Relaxed point defects in CdCu2S2 (P-3m1)

Each is one defect in a periodic cell, named by the atoms that it adds and removes. Nearby atoms may have rearranged, and its site needn't be the most stable one. Unless it was free, the lattice is the bulk crystal's, which may come from another functional.

Cu in place of one Cd atom (Cd11Cu25S24, charge -1), relaxed in r2SCAN+rVV10:
60
Lattice="7.6433 0 -6.4921 -3.8217 6.6193 -6.4921 3.8217 6.6193 6.4921" pbc="T T T"
Cu 3.818 4.416 -9.12
Cu 1.915 7.723 -9.108
Cu 5.73 7.714 -9.128
S 1.925 5.519 -8.1
S 5.75 5.509 -8.103
S 3.844 8.826 -8.1
Cu 7.621 0.059 -6.462
Cd 5.759 3.287 -6.5
Cd -0.043 6.605 -6.497
Cd 3.829 6.619 -6.506
Cd 7.637 6.617 -6.496
Cd 5.746 9.965 -6.504
S 5.761 1.076 -4.928
S 0 4.394 -4.867
S 3.819 4.415 -4.903
S 7.628 4.424 -4.861
S -2.002 7.668 -4.943
S 1.891 7.706 -4.905
S 5.713 7.725 -4.899
S 3.802 11.016 -4.876
S 7.627 11.102 -4.936
Cu 3.866 2.175 -3.957
Cu -0.047 8.796 -3.968
Cu 7.643 8.89 -3.965
Cu 7.638 2.214 -3.915
Cu -1.903 5.502 -3.921
Cu 1.901 5.493 -3.902
Cu 5.744 5.517 -3.896
Cu 3.82 8.834 -3.898
Cu 5.728 12.137 -3.917
Cu 1.915 1.102 -2.58
Cu 3.828 4.406 -2.601
Cu 1.902 7.721 -2.602
Cu 5.744 7.74 -2.598
Cu 9.548 7.726 -2.585
Cu 0 11.027 -2.583
Cu 0 4.35 -2.536
Cu 7.697 4.438 -2.525
Cu 3.782 11.07 -2.545
S 0.017 2.135 -1.564
S 3.845 2.216 -1.632
S 1.934 5.511 -1.601
S 5.754 5.528 -1.599
S 9.643 5.568 -1.554
S 0.009 8.812 -1.638
S 3.827 8.819 -1.599
S 7.648 8.837 -1.632
S 1.876 12.155 -1.583
Cd 1.896 3.273 0.001
Cd 5.738 3.311 -0.005
Cd 3.827 6.622 0.002
Cd 7.681 6.622 -0.011
Cd 5.732 9.924 -0.007
Cd 1.883 9.958 -0.007
S 3.795 4.408 1.6
S 1.893 7.73 1.6
S 5.73 7.711 1.599
Cu 1.906 5.515 2.629
Cu 5.731 5.515 2.603
Cu 3.833 8.812 2.619

Cd in place of one S atom (Cd13Cu24S23, charge +2), relaxed in r2SCAN+rVV10:
60
Lattice="7.6433 0 -6.4921 -3.8217 6.6193 -6.4921 3.8217 6.6193 6.4921" pbc="T T T"
Cu 3.837 4.381 -9.052
Cu 1.444 7.475 -9.019
Cu 6.18 7.481 -8.955
Cd 3.795 8.778 -8.568
S 5.737 5.437 -8.051
S 1.94 5.458 -8.083
Cd 5.658 3.277 -6.452
Cd 3.819 6.628 -6.515
Cd 5.712 9.923 -6.55
Cd -3.766 6.555 -6.439
Cd 0.009 6.619 -6.44
Cd 7.652 6.617 -6.438
S 0.018 4.397 -4.856
S 3.78 4.433 -4.891
S 1.928 7.739 -4.918
S 5.706 7.762 -4.93
S 3.808 11.037 -4.93
S 7.628 10.998 -4.878
S 5.655 1.071 -4.778
Cu 7.639 2.188 -4.761
S 7.646 4.456 -4.707
S -1.853 7.681 -4.735
Cu 5.675 5.558 -3.966
Cu 3.705 2.272 -3.917
Cu -1.909 5.392 -3.909
Cu 1.886 5.548 -3.908
Cu 7.633 8.804 -3.897
Cu 0.086 8.886 -3.934
Cu 3.796 8.854 -3.92
Cu 5.733 12.004 -3.921
Cu 1.893 1.091 -2.564
Cu 3.78 4.438 -2.578
Cu 1.917 7.727 -2.582
Cu 5.658 7.767 -2.606
Cu 3.815 11.029 -2.587
Cu 0.079 11.07 -2.609
Cu 0.019 4.349 -2.532
Cu 9.573 7.779 -2.537
Cu 7.664 4.839 -2.406
S 3.781 2.278 -1.565
S 1.883 5.548 -1.585
S 9.664 5.544 -1.581
S 5.659 5.57 -1.63
S 7.619 8.793 -1.589
S 0.066 8.914 -1.594
S 3.793 8.857 -1.61
S 1.966 12.154 -1.578
S 0.024 2.178 -1.536
Cd 5.749 3.333 -0.05
Cd 1.914 3.377 0.036
Cd 7.635 6.635 0.009
Cd 3.782 6.659 0.021
Cd 5.704 9.887 0.022
Cd 1.946 9.943 0.056
S 3.842 4.419 1.574
S 1.895 7.731 1.637
S 5.702 7.707 1.615
Cu 1.997 5.543 2.576
Cu 5.773 5.524 2.58
Cu 3.823 8.813 2.608

Cd in place of one Cu atom (Cd13Cu23S24, charge +1), relaxed in r2SCAN+rVV10:
60
Lattice="7.6433 0 -6.4921 -3.8217 6.6193 -6.4921 3.8217 6.6193 6.4921" pbc="T T T"
Cu 3.842 4.391 -9.089
Cu 1.745 7.584 -9.019
Cu 5.884 7.711 -9.019
S 1.963 5.462 -8.102
S 5.745 5.52 -8.096
S 3.855 8.838 -7.976
Cd 5.683 3.318 -6.531
Cd 0.076 6.57 -6.543
Cd 3.836 6.592 -6.478
Cd 5.758 9.958 -6.469
S 5.58 1.006 -4.909
S 0 4.405 -4.879
S 3.818 4.39 -4.888
S 7.619 4.572 -4.909
S -1.789 7.66 -4.911
S 1.919 7.704 -4.902
S 5.723 7.739 -4.9
S 3.782 11.023 -4.902
S 7.651 11.045 -4.893
Cd 7.613 2.209 -3.995
Cu 3.777 2.195 -3.894
Cu -1.891 5.51 -3.898
Cu 1.902 5.528 -3.916
Cu 5.684 5.56 -3.916
Cu 0.064 8.834 -3.925
Cu 3.823 8.824 -3.915
Cu 7.638 8.805 -3.919
Cu 5.709 12.049 -3.924
Cu 1.899 1.099 -2.575
Cu 0.008 4.418 -2.574
Cu 3.774 4.408 -2.583
Cu 1.923 7.734 -2.584
Cu 5.728 7.728 -2.585
Cu 9.556 7.727 -2.578
Cu 3.818 11.025 -2.586
Cu 0.016 11.064 -2.587
Cu 7.619 4.613 -2.515
S 0.013 2.214 -1.555
S 3.826 2.218 -1.595
S 1.908 5.54 -1.607
S 5.672 5.512 -1.61
S 9.582 5.528 -1.599
S 3.84 8.83 -1.611
S 7.648 8.811 -1.613
S 0.05 8.889 -1.612
S 1.948 12.143 -1.607
Cd 7.556 6.579 -0.061
Cd 0.004 6.716 -0.057
Cd 5.705 3.307 0.013
Cd 1.933 3.353 -0.033
Cd 3.791 6.641 0.015
Cd 1.951 9.94 0.014
Cd 5.726 9.894 0.017
Cd 0.026 13.199 -0.032
S 3.788 4.407 1.602
S 1.9 7.736 1.612
S 5.699 7.709 1.611
Cu 1.921 5.53 2.589
Cu 5.74 5.517 2.58
Cu 3.819 8.827 2.612
